Relaxed structures from a DFT study of the aqueous equilibrium [SbCl(OH)5]⁻ ⇌ [SbOCl(OH)4]²⁻ + H⁺

They can include metastable forms and fragments. Learned potentials proposed many of the starting structures.

A dissolved species (1 Cl, 5 H, 5 O and 1 Sb atoms, charge -1, singlet), relaxed in B3LYP-D4 in a continuum of water:
12
pbc="F F F"
Sb -0.038 0.014 0.049
Cl -1.373 0.924 -1.87
O -1.004 -1.745 -0.043
O 0.824 1.817 0.273
O -1.522 0.496 1.314
O 1.203 -0.576 1.495
O 1.329 -0.596 -1.306
H -0.548 -2.323 -0.677
H 0.557 2.408 -0.45
H -1.398 1.413 1.609
H 0.943 -1.457 1.81
H 1.028 -0.375 -2.203

A dissolved species (1 Cl, 5 H, 5 O and 1 Sb atoms, charge -1, singlet), relaxed in B3LYP-D4 in a continuum of water:
12
pbc="F F F"
Sb -0.031 0.028 -0.042
Cl 2.215 -0.188 -1.141
O -0.722 1.032 -1.638
O 0.784 -0.831 1.593
O 0.414 1.868 0.63
O -1.804 -0.041 0.871
O -0.564 -1.74 -0.843
H 0.162 -2.096 -1.38
H -1.097 0.397 -2.27
H 0.895 1.79 1.47
H 1.722 -1.025 1.433
H -1.974 0.804 1.317

A dissolved species (1 Cl, 5 H, 5 O and 1 Sb atoms, charge -1, singlet), relaxed in B3LYP-D4 in a continuum of water:
12
pbc="F F F"
Sb -0.041 0.069 0.134
Cl 2.406 0.627 0.135
O -0.127 0.165 2.132
O -0.493 2.022 0.252
O 0.498 -1.876 0.186
O -0.024 0.137 -1.883
O -1.95 -0.506 0.071
H 0.123 -0.697 2.504
H -0.516 2.395 -0.644
H 1.467 -1.952 0.165
H 0.873 0.315 -2.209
H -2.217 -0.701 -0.842

A dissolved species with 12 outer waters (1 Cl, 29 H, 17 O and 1 Sb atoms, charge -1, singlet), relaxed in B3LYP-D4 in a continuum of water:
48
pbc="F F F"
Sb 0.275 0.667 -0.833
Cl 2.208 2.199 -0.83
O 0.286 0.774 1.184
O -0.961 2.242 -0.799
O 1.547 -0.898 -0.88
O 0.197 0.696 -2.83
O -1.294 -0.623 -0.705
H 0.084 -0.11 1.555
H -0.998 2.672 -1.682
H 1.719 -1.287 0.023
H 0.741 0.008 -3.29
H -1.179 -1.344 -1.352
O 0.156 -2.75 -2.337
H 0.272 -3.669 -2.054
H 0.732 -2.211 -1.74
O 3.444 -0.64 3.201
H 3.352 -0.924 4.123
H 3.01 0.25 3.16
O -0.805 -1.879 1.781
H -1.497 -1.475 2.357
H -1.067 -1.609 0.873
O -0.785 3.111 -3.514
H -0.394 2.204 -3.492
H -1.622 3.013 -3.991
O 1.564 -1.247 -4.266
H 2.421 -1.187 -3.786
H 1.081 -1.956 -3.791
O 3.705 -0.9 -2.515
H 4.213 -1.702 -2.32
H 2.982 -0.88 -1.836
O 1.946 -2.177 1.466
H 1.012 -2.129 1.762
H 2.46 -1.64 2.117
O -3.327 2.451 0.539
H -2.494 2.407 0.008
H -3.666 1.532 0.486
O -1.669 2.012 2.746
H -0.931 1.661 2.197
H -2.331 2.285 2.069
O 2.179 1.762 2.861
H 1.675 2.044 3.638
H 1.496 1.46 2.21
O -3.761 -0.312 0.391
H -2.9 -0.462 -0.078
H -4.431 -0.796 -0.114
O -2.865 -0.512 3.042
H -3.333 -0.512 2.178
H -2.45 0.383 3.068

A dissolved species (1 Cl, 4 H, 5 O and 1 Sb atoms, charge -2, singlet), relaxed in B3LYP-D4 in a continuum of water:
11
pbc="F F F"
Sb -0.03 -0.046 0.107
Cl -0.638 2.116 1.436
O -0.317 -1.206 1.594
O 0.263 1.229 -1.44
O 1.939 0.33 0.554
O 0.506 -1.444 -1.265
O -1.976 -0.098 -0.546
H 0.115 2.134 -1.12
H 2.122 -0.088 1.41
H 0.499 -2.311 -0.831
H -2.482 -0.616 0.101

A dissolved species (1 Cl, 4 H, 5 O and 1 Sb atoms, charge -2, singlet), relaxed in B3LYP-D4 in a continuum of water:
11
pbc="F F F"
Sb 0.074 0.059 -0.509
Cl -0.641 0.031 2.076
O 0.62 0.22 -2.31
O -0.479 -1.907 -0.513
O 0.442 2.016 -0.055
O 1.889 -0.492 0.245
O -1.896 0.463 -0.808
H 0.297 -2.436 -0.267
H 1.817 -0.573 1.211
H 0.233 2.161 0.882
H -2.356 0.46 0.048

A dissolved species with 12 outer waters (1 Cl, 28 H, 17 O and 1 Sb atoms, charge -2, singlet), relaxed in B3LYP-D4 in a continuum of water:
47
pbc="F F F"
Sb 0.276 -0.059 0.236
Cl -0.68 1.788 1.731
O 0.204 -1.314 1.704
O 0.307 1.255 -1.289
O 2.115 0.683 0.627
O 1.054 -1.4 -1.071
O -1.654 -0.471 -0.346
H -0.596 1.392 -1.649
H 2.585 0.138 1.302
H 1.067 -2.283 -0.645
H -2.106 -0.943 0.384
O 0.795 -3.704 0.671
H 0.592 -2.85 1.152
H -0.083 -4.006 0.357
O 0.251 -1.831 -3.587
H 0.795 -2.561 -3.918
H 0.601 -1.642 -2.672
O -1.838 -4.206 -0.237
H -1.962 -3.634 -1.041
H -2.288 -5.041 -0.43
O 1.246 -0.784 4.001
H 0.789 -0.976 3.109
H 1.107 -1.577 4.538
O -2.132 -2.381 -2.234
H -1.354 -2.329 -2.832
H -1.964 -1.646 -1.591
O -0.596 5.415 -1.214
H 0.198 4.813 -1.244
H -0.757 5.665 -2.137
O 3.576 -0.634 2.616
H 3.819 -1.532 2.346
H 2.801 -0.752 3.224
O 2.718 3.231 1.211
H 3.685 3.261 1.165
H 2.484 2.277 1.043
O -2.481 1.512 -2.025
H -2.571 2.308 -1.451
H -2.402 0.765 -1.388
O 1.487 3.699 -1.249
H 1.065 2.802 -1.276
H 1.974 3.692 -0.394
O -2.278 -2.281 1.843
H -1.335 -1.948 1.885
H -2.233 -3.024 1.208
O -2.483 3.656 -0.239
H -1.839 4.313 -0.601
H -1.962 3.142 0.41
